Relaxed crystal structures

RbK2VO4 (Ccc2), relaxed in r2SCAN:
{"group": "Ccc2", "cell": {"a": 9.365, "b": 9.263, "c": 6.828}, "sites": [["V", "4c", 0.25, 0.25, 0], ["K", "4c", 0.25, 0.25, 0.5003], ["Rb", "4a", 0, 0, 0.1265], ["K", "4b", 0, 0.5, 0.8647], ["O", "8d", 0.3972, 0.277, 0.8546], ["O", "8d", 0.2817, 0.1012, 0.1448]]}

K2NaVO4 (Ccc2), relaxed in r2SCAN:
{"group": "Ccc2", "cell": {"a": 8.213, "b": 9, "c": 6.997}, "sites": [["V", "4c", 0.25, 0.25, 0], ["K", "4c", 0.25, 0.25, 0.5024], ["Na", "4a", 0, 0, 0.2182], ["K", "4b", 0, 0.5, 0.8543], ["O", "8d", 0.4178, 0.2772, 0.8575], ["O", "8d", 0.269, 0.0915, 0.1355]]}

K2TlVO4 (Ccc2), relaxed in r2SCAN:
{"group": "Ccc2", "cell": {"a": 8.927, "b": 9.516, "c": 6.859}, "sites": [["V", "4c", 0.25, 0.25, 0], ["K", "4c", 0.25, 0.25, 0.4958], ["Tl", "4a", 0, 0, 0.1718], ["K", "4b", 0, 0.5, 0.8674], ["O", "8d", 0.4047, 0.2731, 0.8547], ["O", "8d", 0.2813, 0.1043, 0.1432]]}

RbK2VO4 (Cc), relaxed in r2SCAN:
{"group": "Cc", "cell": {"a": 9.353, "b": 9.302, "c": 6.829, "beta": 93.41}, "sites": [["Rb", "4a", 0, 0.0037, 0], ["K", "4a", 0.0453, 0.4943, 0.2453], ["K", "4a", 0.2784, 0.2007, 0.3752], ["V", "4a", 0.2713, 0.2315, 0.8757], ["O", "4a", 0.1306, 0.2783, 0.0153], ["O", "4a", 0.2371, 0.0742, 0.7495], ["O", "4a", 0.2958, 0.3675, 0.7111], ["O", "4a", 0.4239, 0.2088, 0.0246]]}
